Relaxed structures from a DFT study of SiHCH3 adsorbed on Si-terminated hexagonal MoSi2(10-11)

They can include metastable forms and reference structures, such as a clean host or a free molecule. Learned potentials proposed many of the starting structures, and made any amorphous part.

A slab (CH4Mo18Si43), relaxed in rev-vdW-DF2 with the first 27 atoms held:
66
Lattice="10.3614 0 0 -1.1248 10.3002 0 0 0 22.5" pbc="T T F"
Si 4.466 0.665 6
Si 9.451 2.389 6.018
Si 7.545 4.098 6
Si 2.169 5.822 6.018
Si 0.262 7.532 6
Si 5.248 9.255 6.018
Si 1.502 1.751 6.596
Si 4.58 5.184 6.596
Si 7.659 8.617 6.596
Si 7.383 1.099 7.139
Mo 5.476 2.832 7.148
Si 0.1 4.532 7.139
Mo 8.555 6.265 7.148
Si 3.179 7.965 7.139
Mo 1.273 9.699 7.148
Mo 9.818 0.487 7.717
Mo 2.536 3.92 7.717
Mo 5.614 7.354 7.717
Si 3.408 1.566 8.296
Mo 8.417 3.292 8.287
Si 6.487 4.999 8.296
Mo 1.134 6.726 8.287
Si -0.796 8.433 8.296
Mo 4.213 10.159 8.287
Si 0.491 2.657 8.839
Si 3.57 6.09 8.839
Si 6.649 9.524 8.839
Si 1.388 0.382 9.358
Si 6.368 2.093 9.426
Si 4.467 3.801 9.375
Si 9.441 5.514 9.403
Si 7.547 7.238 9.358
Si 2.174 8.957 9.434
Si 8.787 1.474 10.079
Si 1.503 4.911 10.088
Si 4.575 8.346 10.066
Mo 2.346 2.546 10.495
Mo 5.384 5.995 10.502
Si 0.026 7.657 10.536
Mo 8.547 9.414 10.496
Si 4.299 0.838 10.592
Si 7.335 4.251 10.564
Mo 6.758 0.178 11.18
Mo 9.78 3.623 11.163
Mo 2.451 7.101 11.24
Mo 5.264 3.05 11.608
Mo 8.298 6.432 11.568
Mo 1.123 9.929 11.689
Si 0.319 1.284 11.86
Si 3.392 4.727 11.881
Si 6.426 8.092 11.852
Si 7.662 2.433 12.232
Si 0.329 5.776 12.223
Si 3.628 9.287 12.232
Si 8.816 0.069 12.839
Si 3.239 1.827 12.829
Si 6.3 5.152 12.816
Si 1.494 3.489 12.854
Si 4.532 6.896 12.909
Si 9.027 8.406 12.897
Si 1.072 8.081 13.362
H 1.191 9.916 13.482
C 1.532 7.883 15.176
H 2.586 8.164 15.323
H 1.403 6.839 15.494
H 0.901 8.532 15.8

A slab (CH4Mo18Si43), relaxed in rev-vdW-DF2 with the first 27 atoms held:
66
Lattice="10.3614 0 0 -1.1248 10.3002 0 0 0 22.5" pbc="T T F"
Si 4.466 0.665 6
Si 9.451 2.389 6.018
Si 7.545 4.098 6
Si 2.169 5.822 6.018
Si 0.262 7.532 6
Si 5.248 9.255 6.018
Si 1.502 1.751 6.596
Si 4.58 5.184 6.596
Si 7.659 8.617 6.596
Si 7.383 1.099 7.139
Mo 5.476 2.832 7.148
Si 0.1 4.532 7.139
Mo 8.555 6.265 7.148
Si 3.179 7.965 7.139
Mo 1.273 9.699 7.148
Mo 9.818 0.487 7.717
Mo 2.536 3.92 7.717
Mo 5.614 7.354 7.717
Si 3.408 1.566 8.296
Mo 8.417 3.292 8.287
Si 6.487 4.999 8.296
Mo 1.134 6.726 8.287
Si -0.796 8.433 8.296
Mo 4.213 10.159 8.287
Si 0.491 2.657 8.839
Si 3.57 6.09 8.839
Si 6.649 9.524 8.839
Si 1.394 0.371 9.373
Si 6.369 2.093 9.424
Si 4.461 3.822 9.355
Si 9.439 5.532 9.428
Si 7.547 7.237 9.373
Si 2.163 8.969 9.418
Si 8.772 1.479 10.064
Si 1.484 4.908 10.085
Si 4.563 8.343 10.08
Mo 2.375 2.554 10.506
Mo 5.421 5.989 10.473
Mo 8.497 9.427 10.485
Si 4.265 0.837 10.612
Si 7.349 4.266 10.602
Si 0.058 7.693 10.573
Mo 6.695 0.19 11.141
Mo 9.785 3.617 11.167
Mo 2.489 7.062 11.172
Mo 5.276 3.076 11.647
Mo 8.333 6.49 11.611
Mo 1.038 9.889 11.603
Si 0.278 1.257 11.847
Si 3.393 4.73 11.845
Si 6.469 8.153 11.847
Si 7.687 2.358 12.217
Si 0.363 5.86 12.24
Si 3.46 9.25 12.219
Si 1.435 3.516 12.801
Si 6.288 5.231 12.828
Si 4.56 6.912 12.823
Si 9.362 8.604 12.825
Si 8.732 0.028 12.857
Si 2.861 1.598 12.935
Si 4.836 2.405 14.051
H 5.473 1.172 14.632
H 3.84 4.403 15.195
C 4.466 3.552 15.5
H 5.411 3.951 15.904
H 3.959 2.998 16.304

A slab (CH4Mo18Si43), relaxed in rev-vdW-DF2 with the first 27 atoms held:
66
Lattice="10.3614 0 0 -1.1248 10.3002 0 0 0 22.5" pbc="T T F"
Si 4.466 0.665 6
Si 9.451 2.389 6.018
Si 7.545 4.098 6
Si 2.169 5.822 6.018
Si 0.262 7.532 6
Si 5.248 9.255 6.018
Si 1.502 1.751 6.596
Si 4.58 5.184 6.596
Si 7.659 8.617 6.596
Si 7.383 1.099 7.139
Mo 5.476 2.832 7.148
Si 0.1 4.532 7.139
Mo 8.555 6.265 7.148
Si 3.179 7.965 7.139
Mo 1.273 9.699 7.148
Mo 9.818 0.487 7.717
Mo 2.536 3.92 7.717
Mo 5.614 7.354 7.717
Si 3.408 1.566 8.296
Mo 8.417 3.292 8.287
Si 6.487 4.999 8.296
Mo 1.134 6.726 8.287
Si -0.796 8.433 8.296
Mo 4.213 10.159 8.287
Si 0.491 2.657 8.839
Si 3.57 6.09 8.839
Si 6.649 9.524 8.839
Si 1.394 0.371 9.375
Si 6.372 2.09 9.42
Si 4.463 3.822 9.358
Si 9.438 5.533 9.429
Si 7.546 7.238 9.374
Si 2.163 8.969 9.418
Si 8.773 1.478 10.065
Si 1.481 4.909 10.083
Si 4.564 8.342 10.079
Mo 2.373 2.555 10.506
Mo 5.422 5.99 10.475
Mo 8.499 9.427 10.484
Si 4.267 0.837 10.606
Si 7.347 4.267 10.603
Si 0.058 7.695 10.574
Mo 6.695 0.19 11.145
Mo 9.785 3.616 11.166
Mo 2.488 7.065 11.168
Mo 5.267 3.074 11.643
Mo 8.332 6.49 11.613
Mo 1.042 9.894 11.61
Si 0.282 1.26 11.843
Si 3.39 4.735 11.839
Si 6.463 8.149 11.851
Si 7.686 2.355 12.208
Si 0.363 5.862 12.24
Si 3.46 9.251 12.216
Si 1.438 3.524 12.794
Si 6.283 5.23 12.838
Si 4.555 6.909 12.829
Si 9.365 8.604 12.824
Si 8.738 0.024 12.851
Si 2.892 1.613 12.927
Si 4.768 2.616 14.081
H 5.926 0.46 14.668
H 4.216 3.672 14.995
C 5.66 1.385 15.197
H 6.592 1.847 15.564
H 5.039 1.14 16.072

A slab (CH4Mo18Si43), relaxed in rev-vdW-DF2 with the first 27 atoms held:
66
Lattice="10.3614 0 0 -1.1248 10.3002 0 0 0 22.5" pbc="T T F"
Si 4.466 0.665 6
Si 9.451 2.389 6.018
Si 7.545 4.098 6
Si 2.169 5.822 6.018
Si 0.262 7.532 6
Si 5.248 9.255 6.018
Si 1.502 1.751 6.596
Si 4.58 5.184 6.596
Si 7.659 8.617 6.596
Si 7.383 1.099 7.139
Mo 5.476 2.832 7.148
Si 0.1 4.532 7.139
Mo 8.555 6.265 7.148
Si 3.179 7.965 7.139
Mo 1.273 9.699 7.148
Mo 9.818 0.487 7.717
Mo 2.536 3.92 7.717
Mo 5.614 7.354 7.717
Si 3.408 1.566 8.296
Mo 8.417 3.292 8.287
Si 6.487 4.999 8.296
Mo 1.134 6.726 8.287
Si -0.796 8.433 8.296
Mo 4.213 10.159 8.287
Si 0.491 2.657 8.839
Si 3.57 6.09 8.839
Si 6.649 9.524 8.839
Si 1.39 0.362 9.376
Si 6.369 2.109 9.427
Si 4.468 3.808 9.373
Si 9.437 5.54 9.432
Si 7.551 7.241 9.367
Si 2.146 8.964 9.431
Si 8.775 1.483 10.081
Si 1.471 4.925 10.113
Si 4.556 8.353 10.085
Mo 2.342 2.547 10.463
Mo 5.404 5.993 10.495
Mo 8.509 9.423 10.461
Si 4.281 0.843 10.577
Si 7.351 4.282 10.589
Si 0.084 7.657 10.636
Mo 6.718 0.205 11.166
Mo 9.788 3.617 11.175
Mo 2.534 7.059 11.205
Mo 5.264 3.048 11.613
Mo 8.322 6.499 11.606
Mo 1.062 9.909 11.622
Si 0.336 1.276 11.832
Si 3.377 4.667 11.794
Si 6.482 8.164 11.808
Si 7.671 2.421 12.232
Si 3.491 9.334 12.232
Si 0.294 5.786 12.402
Si 8.769 0.036 12.812
Si 3.222 1.732 12.816
Si 1.502 3.441 12.814
Si 6.309 5.175 12.837
Si 9.333 8.614 12.799
Si 4.563 6.934 12.862
Si 2.002 6.707 13.791
H 2.563 5.546 14.556
H 1.314 8.986 14.712
C 1.702 8.037 15.1
H 2.659 8.229 15.613
H 0.996 7.637 15.845

A slab (CH4Mo18Si43), relaxed in rev-vdW-DF2 with the first 27 atoms held:
66
Lattice="10.3614 0 0 -1.1248 10.3002 0 0 0 22.5" pbc="T T F"
Si 4.466 0.665 6
Si 9.451 2.389 6.018
Si 7.545 4.098 6
Si 2.169 5.822 6.018
Si 0.262 7.532 6
Si 5.248 9.255 6.018
Si 1.502 1.751 6.596
Si 4.58 5.184 6.596
Si 7.659 8.617 6.596
Si 7.383 1.099 7.139
Mo 5.476 2.832 7.148
Si 0.1 4.532 7.139
Mo 8.555 6.265 7.148
Si 3.179 7.965 7.139
Mo 1.273 9.699 7.148
Mo 9.818 0.487 7.717
Mo 2.536 3.92 7.717
Mo 5.614 7.354 7.717
Si 3.408 1.566 8.296
Mo 8.417 3.292 8.287
Si 6.487 4.999 8.296
Mo 1.134 6.726 8.287
Si -0.796 8.433 8.296
Mo 4.213 10.159 8.287
Si 0.491 2.657 8.839
Si 3.57 6.09 8.839
Si 6.649 9.524 8.839
Si 1.387 0.37 9.38
Si 6.365 2.118 9.421
Si 4.465 3.808 9.374
Si 9.435 5.525 9.424
Si 7.545 7.241 9.379
Si 2.165 8.974 9.426
Si 8.76 1.48 10.072
Si 1.487 4.907 10.082
Si 4.567 8.343 10.082
Mo 2.34 2.556 10.479
Mo 5.416 5.992 10.478
Si 0.082 7.688 10.527
Mo 8.498 9.415 10.548
Si 4.267 0.843 10.579
Si 7.354 4.267 10.589
Mo 6.669 0.211 11.143
Mo 9.787 3.618 11.203
Mo 2.506 7.052 11.175
Mo 5.261 3.058 11.608
Mo 8.344 6.465 11.606
Mo 1.065 9.903 11.616
Si 0.3 1.256 11.81
Si 3.396 4.71 11.836
Si 6.466 8.141 11.85
Si 0.37 5.874 12.227
Si 3.47 9.283 12.225
Si 7.641 2.408 12.259
Si 8.623 0.126 12.783
Si 3.248 1.73 12.814
Si 1.478 3.424 12.82
Si 6.299 5.168 12.82
Si 4.584 6.895 12.829
Si -0.776 8.444 12.808
Si 8.449 9.385 14.656
H 0.808 0.893 15.257
H 7.572 8.426 15.397
C 0.155 0.214 15.823
H 9.819 0.815 16.426
H -0.349 9.916 16.507
